Relaxed surfaces of TiCu5Ba4La2O14 (P4/mmm)

Miller indices refer to the conventional cell with roughly a = 3.9 Å, c = 24.0 Å. A slab's termination, or an adsorbate's site, needn't be the most stable one. Unless it was free, the lattice is the bulk crystal's, which may come from another functional.

A (001) slab (8 Ba, 10 Cu, 4 La, 28 O and 2 Ti atoms), relaxed in r2SCAN with the first 24 atoms held:
52
Lattice="5.5631 0 0 0 5.5631 0 0 0 37.5727" pbc="T T F"
Ba 2.782 0 13.442
Ba 0 2.782 13.442
O 0 0 13.98
O 2.782 2.782 13.98
Cu 0 0 15.758
Cu 2.782 2.782 15.758
O 0 0 17.536
O 2.782 2.782 17.536
Ba 2.782 0 18.073
Ba 0 2.782 18.073
Cu 0 0 19.978
Cu 2.782 2.782 19.978
O 1.391 1.391 20.13
O 4.172 1.391 20.13
O 1.391 4.172 20.13
O 4.172 4.172 20.13
La 2.782 0 21.78
La 0 2.782 21.78
O 1.391 1.391 23.283
O 4.172 1.391 23.283
O 1.391 4.172 23.283
O 4.172 4.172 23.283
Cu 0 0 23.616
Cu 2.782 2.782 23.616
Cu 0 0 8.002
Cu 2.782 2.782 8.002
O 1.391 1.391 8.293
O 4.172 1.391 8.293
O 1.391 4.172 8.293
O 4.172 4.172 8.293
La 2.782 0 9.689
La 0 2.782 9.689
O 1.391 1.391 11.431
O 4.172 1.391 11.431
O 1.391 4.172 11.431
O 4.172 4.172 11.431
Cu 0 0 11.56
Cu 2.782 2.782 11.56
Ba 2.782 0 25.562
Ba 0 2.782 25.562
O 0 0 25.676
O 2.782 2.782 25.676
Ti 0 0 27.664
O 1.391 1.391 27.659
O 4.172 1.391 27.659
Ti 2.782 2.782 27.664
O 1.391 4.172 27.659
O 4.172 4.172 27.659
O 0 0 29.609
Ba 2.782 0 29.581
Ba 0 2.782 29.581
O 2.782 2.782 29.609
